Relaxed surfaces of MgLi6Te4 (P42/nmc)

Miller indices refer to the conventional cell with roughly a = 9.2 Å, c = 6.5 Å. A slab's termination, or an adsorbate's site, needn't be the most stable one. Unless it was free, the lattice is the bulk crystal's, which may come from another functional.

A (101) slab (24 Li, 4 Mg and 16 Te atoms), relaxed in r2SCAN+rVV10:
44
Lattice="9.196 0 0 0 11.3076 0 0 0 24.8454" pbc="T T F"
Te 6.897 2.079 7.105
Li 6.897 4.787 7.249
Li 4.829 3.09 8.456
Li 8.965 3.09 8.456
Te 4.652 5.808 8.517
Te 9.142 5.808 8.517
Li 4.695 8.55 8.521
Li 9.099 8.55 8.521
Te 2.299 9.445 9.533
Mg 6.897 0.999 9.599
Mg 2.299 6.644 9.732
Li 2.299 0.791 9.879
Li 6.897 6.688 9.877
Te 6.897 9.517 9.894
Te 0.05 1.864 10.948
Te 4.548 1.864 10.948
Li 4.735 4.706 11.158
Li 9.059 4.706 11.158
Li 0.158 10.285 11.186
Li 4.44 10.285 11.186
Li 2.299 2.868 12.298
Te 2.299 5.633 12.322
Te 6.897 5.854 12.524
Li 6.897 8.619 12.547
Li 4.756 1.201 13.66
Li 9.038 1.201 13.66
Li 0.137 6.78 13.687
Li 4.461 6.78 13.687
Te 4.648 9.623 13.897
Te 9.146 9.623 13.897
Te 2.299 1.97 14.952
Li 2.299 4.798 14.968
Li 6.897 10.696 14.966
Mg 6.897 4.843 15.113
Mg 2.299 10.488 15.246
Te 6.897 2.042 15.313
Li 0.097 2.937 16.325
Li 4.501 2.937 16.325
Te 0.054 5.678 16.328
Te 4.544 5.678 16.328
Li 0.231 8.396 16.389
Li 4.367 8.396 16.389
Li 2.299 6.7 17.596
Te 2.299 9.407 17.741

A (100) slab (24 Li, 4 Mg and 16 Te atoms), relaxed in r2SCAN+rVV10 with the first 22 atoms held:
44
Lattice="6.58 0 0 0 9.196 0 0 0 30.5682" pbc="T T F"
Li 1.645 0.155 11.758
Li 1.645 4.443 11.758
Te 3.142 6.897 11.858
Te 3.438 2.299 11.968
Li 4.935 4.753 12.068
Li 4.935 9.041 12.068
Te 0.148 0.055 14.212
Li 1.782 2.299 14.212
Li 5.072 2.299 14.212
Te 0.148 4.543 14.212
Mg 1.645 6.897 14.212
Li 4.935 4.753 16.356
Li 4.935 9.041 16.356
Te 3.438 2.299 16.456
Te 3.142 6.897 16.566
Li 1.645 0.155 16.666
Li 1.645 4.443 16.666
Mg 4.935 2.299 18.81
Te 6.432 4.653 18.81
Li 1.508 6.897 18.81
Li 4.798 6.897 18.81
Te 6.432 9.141 18.81
Te 3.528 2.299 7.171
Li 4.774 4.749 7.337
Te 3.082 6.897 7.346
Li 4.774 9.045 7.337
Li 1.914 0.201 7.822
Li 1.914 4.397 7.822
Mg 4.889 2.299 9.574
Te 6.423 4.647 9.61
Li 1.51 6.897 9.611
Li 4.735 6.897 9.562
Te 6.423 9.147 9.61
Li 1.625 0.195 20.97
Li 1.625 4.403 20.97
Te 3.151 6.897 21.062
Te 3.455 2.299 21.175
Li 4.962 4.752 21.295
Li 4.962 9.042 21.295
Mg 1.212 6.897 22.998
Li 5.272 2.299 23.19
Li 1.705 2.299 23.288
Te 0.162 0.1 23.421
Te 0.162 4.498 23.421

A (100) slab (24 Li, 4 Mg and 16 Te atoms), relaxed in r2SCAN+rVV10:
44
Lattice="6.58 0 0 0 9.196 0 0 0 32.6018" pbc="T T F"
Te 2.967 6.897 6.976
Li 1.181 5.054 7.162
Li 1.181 8.74 7.162
Li 4.644 6.897 9.084
Te 6.414 4.714 9.449
Li 1.65 6.897 9.384
Te 6.414 9.08 9.449
Mg 5.376 2.299 9.858
Li 1.665 0.098 11.547
Li 1.665 4.5 11.547
Te 3.152 6.897 11.679
Te 3.427 2.299 11.754
Li 4.943 4.843 11.89
Li 4.943 8.951 11.89
Te 0.159 0.059 14.011
Li 1.795 2.299 14.022
Li 5.078 2.299 14.008
Te 0.159 4.539 14.011
Mg 1.642 6.897 14.003
Li 4.933 4.753 16.142
Li 4.933 9.041 16.142
Te 3.445 2.299 16.251
Te 3.135 6.897 16.351
Li 1.647 0.155 16.46
Li 1.647 4.443 16.46
Mg 4.938 2.299 18.599
Te 6.421 4.657 18.591
Li 1.502 6.897 18.594
Li 4.785 6.897 18.58
Te 6.421 9.137 18.591
Li 1.637 0.245 20.711
Li 1.637 4.353 20.711
Te 3.153 6.897 20.848
Te 3.428 2.299 20.923
Li 4.915 4.696 21.055
Li 4.915 9.098 21.055
Mg 1.204 6.897 22.743
Te 0.166 0.116 23.153
Li 4.93 2.299 23.218
Te 0.166 4.482 23.153
Li 1.936 2.299 23.518
Li 5.399 0.456 25.44
Li 5.399 4.142 25.44
Te 3.612 2.299 25.626

A (201) slab (60 Li, 10 Mg and 40 Te atoms), relaxed in r2SCAN+rVV10 with the first 44 atoms held:
110
Lattice="9.196 0 0 0 16.0546 0 0 0 31.5347" pbc="T T F"
Te 6.897 13.637 12.038
Te 4.653 1.565 12.083
Te 9.141 1.565 12.083
Te 6.897 5.547 12.129
Li 0.155 14.921 12.813
Li 4.443 14.921 12.813
Mg 2.299 2.791 12.941
Li 2.299 10.706 12.862
Li 6.897 2.904 13.019
Li 0.155 6.716 13.068
Li 4.443 6.716 13.068
Li 4.753 9.591 14.698
Li 9.041 9.591 14.698
Li 2.299 13.403 14.747
Mg 6.897 13.515 14.825
Li 6.897 5.601 14.904
Li 4.753 1.386 14.952
Li 9.041 1.386 14.952
Te 2.299 10.76 15.637
Te 2.299 2.67 15.728
Te 0.055 14.742 15.682
Te 4.543 14.742 15.682
Te 6.897 2.976 15.807
Te 4.653 6.958 15.852
Te 9.141 6.958 15.852
Te 6.897 10.94 15.897
Li 2.299 0.045 16.631
Li 0.155 4.26 16.582
Li 4.443 4.26 16.582
Mg 2.299 8.185 16.71
Li 6.897 8.297 16.788
Li 0.155 12.11 16.837
Li 4.443 12.11 16.837
Li 2.299 2.742 18.516
Li 4.753 14.984 18.467
Li 9.041 14.984 18.467
Mg 6.897 2.854 18.594
Li 4.753 6.779 18.721
Li 9.041 6.779 18.721
Li 6.897 10.994 18.673
Te 2.299 0.099 19.406
Te 0.055 4.081 19.451
Te 4.543 4.081 19.451
Te 2.299 8.063 19.497
Li 2.299 2.553 7.277
Li 4.686 14.785 7.441
Li 9.108 14.785 7.441
Li 6.897 10.855 7.624
Li 4.695 6.684 7.751
Li 9.099 6.684 7.751
Mg 6.897 2.864 8.029
Te 2.299 15.977 7.981
Te 0.133 3.94 8.149
Te 4.465 3.94 8.149
Te 2.299 7.901 8.148
Te 6.897 8.227 8.234
Te 6.897 0.152 8.324
Te 4.662 12.226 8.321
Te 9.132 12.226 8.321
Li 0.238 9.513 9.026
Li 4.36 9.513 9.026
Li 2.299 5.39 9.189
Mg 2.299 13.393 9.182
Li 6.897 13.508 9.314
Li 0.295 1.288 9.355
Li 4.303 1.288 9.355
Li 2.299 8.013 10.899
Li 4.712 4.209 10.965
Li 9.082 4.209 10.965
Mg 6.897 8.143 11.016
Li 6.897 0.187 11.152
Li 4.753 12.033 11.171
Li 9.041 12.033 11.171
Te 2.299 5.358 11.932
Te 0.052 9.337 11.921
Te 4.546 9.337 11.921
Te 2.299 13.342 11.958
Te 6.897 0.288 19.603
Te 6.897 8.358 19.577
Te 4.65 12.364 19.614
Te 9.144 12.364 19.614
Li 2.299 5.458 20.383
Li 0.155 9.668 20.364
Li 4.443 9.668 20.364
Mg 2.299 13.557 20.519
Li 0.114 1.437 20.569
Li 4.484 1.437 20.569
Li 6.897 13.688 20.636
Li 4.893 4.358 22.18
Li 8.901 4.358 22.18
Li 2.299 8.192 22.221
Li 6.897 0.255 22.346
Mg 6.897 8.307 22.353
Li 4.836 12.187 22.509
Li 8.958 12.187 22.509
Te 2.299 5.494 23.211
Te 0.064 9.474 23.214
Te 4.534 9.474 23.214
Te 2.299 13.474 23.301
Te 4.731 1.706 23.386
Te 9.063 1.706 23.386
Te 6.897 13.8 23.387
Mg 2.299 2.782 23.506
Te 6.897 5.724 23.554
Li 0.097 15.016 23.784
Li 4.501 15.016 23.784
Li 2.299 10.846 23.911
Li 0.088 6.916 24.093
Li 4.51 6.916 24.093
Li 6.897 3.093 24.258
